Relaxed surfaces of Ru8PdZn7Sb8 (Fm-3m)

Miller indices refer to the conventional cell with roughly a = 11.9 Å. A slab's termination, or an adsorbate's site, needn't be the most stable one. Unless it was free, the lattice is the bulk crystal's, which may come from another functional.

A (111) slab (2 Pd, 16 Ru, 16 Sb and 14 Zn atoms), relaxed in RPBE with the first 28 atoms held:
48
Lattice="8.6089 0 0 -4.3045 7.4555 0 0 0 28.4783" pbc="T T F"
Zn 2.152 1.243 10.725
Zn 6.457 1.243 10.725
Zn 0 4.97 10.725
Zn 4.304 4.97 10.725
Ru -2.143 3.733 11.599
Ru 2.143 3.733 11.599
Ru 0 7.445 11.599
Sb 4.304 2.485 12.482
Sb 0 2.331 12.591
Sb -2.286 6.29 12.591
Sb 2.286 6.29 12.591
Ru 0 4.97 13.349
Pd 0 0 14.239
Zn 4.304 0 14.239
Zn -2.152 3.728 14.239
Zn 2.152 3.728 14.239
Ru 4.304 2.485 15.129
Sb 2.019 1.166 15.888
Sb 6.59 1.166 15.888
Sb 4.304 5.124 15.888
Sb 0 4.97 15.996
Ru 4.304 0.011 16.879
Ru 2.162 3.722 16.879
Ru 6.447 3.722 16.879
Zn 0 2.485 17.754
Zn 4.304 2.485 17.754
Zn -2.152 6.213 17.754
Zn 2.152 6.213 17.754
Zn 0 2.586 7.187
Zn -2.065 6.163 7.187
Zn 2.065 6.163 7.187
Ru 0 4.97 8.117
Sb 0 0 8.83
Sb 4.304 0.172 8.864
Sb 2.301 3.642 8.864
Sb 6.307 3.642 8.864
Ru 0 2.482 9.889
Ru -2.155 6.214 9.889
Ru 2.155 6.214 9.889
Ru 2.148 1.24 18.577
Ru 6.46 1.24 18.577
Ru 4.304 4.975 18.577
Sb 0 0 19.38
Sb -2.119 3.747 19.631
Sb 2.119 3.747 19.631
Sb 0 7.417 19.631
Ru 4.304 2.485 20.291
Pd 0 4.97 20.699

A (111) slab with H added as an adsorbate (1 H, 2 Pd, 16 Ru, 16 Sb and 14 Zn atoms), relaxed in RPBE with the first 37 atoms held:
49
Lattice="8.6089 0 0 -4.3045 7.4555 0 0 0 28.4783" pbc="T T F"
Pd 0 4.97 6.53
Ru 4.304 2.485 6.937
Sb -2.119 3.747 7.597
Sb 2.119 3.747 7.597
Sb 0 7.417 7.597
Sb 0 0 7.848
Ru 2.148 1.24 8.651
Ru 6.46 1.24 8.651
Ru 4.304 4.975 8.651
Zn 0 2.485 9.475
Zn 4.304 2.485 9.475
Zn -2.152 6.213 9.475
Zn 2.152 6.213 9.475
Ru 4.304 0.011 10.349
Ru 2.162 3.722 10.349
Ru 6.447 3.722 10.349
Sb 0 4.97 11.232
Sb 2.019 1.166 11.341
Sb 6.59 1.166 11.341
Sb 4.304 5.124 11.341
Ru 4.304 2.485 12.099
Pd 0 0 12.989
Zn 4.304 0 12.989
Zn -2.152 3.728 12.989
Zn 2.152 3.728 12.989
Ru 0 4.97 13.879
Sb 0 2.331 14.638
Sb -2.286 6.29 14.638
Sb 2.286 6.29 14.638
Sb 4.304 2.485 14.746
Ru -2.143 3.733 15.629
Ru 2.143 3.733 15.629
Ru 0 7.445 15.629
Zn 2.152 1.243 16.504
Zn 6.457 1.243 16.504
Zn 0 4.97 16.504
Zn 4.304 4.97 16.504
Ru 0 2.506 17.318
Ru -2.133 6.203 17.339
Ru 2.133 6.203 17.339
Sb 4.304 0.173 18.371
Sb 2.305 3.65 18.353
Sb 6.304 3.65 18.353
Sb 4.304 7.447 18.496
Ru 0 4.976 19.251
Zn 0 2.47 19.917
Zn -2.09 6.212 20.055
Zn 2.09 6.212 20.055
H 0 4.178 20.753

A (111) slab with H added as an adsorbate (1 H, 2 Pd, 16 Ru, 16 Sb and 14 Zn atoms), relaxed in RPBE with the first 39 atoms held:
49
Lattice="8.6089 0 0 -4.3045 7.4555 0 0 0 28.4783" pbc="T T F"
Zn 0 2.586 5.937
Zn -2.065 6.163 5.937
Zn 2.065 6.163 5.937
Ru 0 4.97 6.867
Sb 0 0 7.58
Sb 4.304 0.172 7.614
Sb 2.301 3.642 7.614
Sb 6.307 3.642 7.614
Ru 0 2.482 8.639
Ru -2.155 6.214 8.639
Ru 2.155 6.214 8.639
Zn 2.152 1.243 9.475
Zn 6.457 1.243 9.475
Zn 0 4.97 9.475
Zn 4.304 4.97 9.475
Ru -2.143 3.733 10.349
Ru 2.143 3.733 10.349
Ru 0 7.445 10.349
Sb 4.304 2.485 11.232
Sb 0 2.331 11.341
Sb -2.286 6.29 11.341
Sb 2.286 6.29 11.341
Ru 0 4.97 12.099
Pd 0 0 12.989
Zn 4.304 0 12.989
Zn -2.152 3.728 12.989
Zn 2.152 3.728 12.989
Ru 4.304 2.485 13.879
Sb 2.019 1.166 14.638
Sb 6.59 1.166 14.638
Sb 4.304 5.124 14.638
Sb 0 4.97 14.746
Ru 4.304 0.011 15.629
Ru 2.162 3.722 15.629
Ru 6.447 3.722 15.629
Zn 0 2.485 16.504
Zn 4.304 2.485 16.504
Zn -2.152 6.213 16.504
Zn 2.152 6.213 16.504
Ru 2.154 1.243 17.324
Ru 6.452 1.245 17.326
Ru 4.304 4.964 17.326
Sb 0.002 0.001 18.154
Sb -2.112 3.751 18.391
Sb 2.108 3.753 18.404
Sb 0 7.406 18.404
Ru 4.263 2.462 19.079
Pd -0.011 4.965 19.47
H 3.467 2.003 20.416
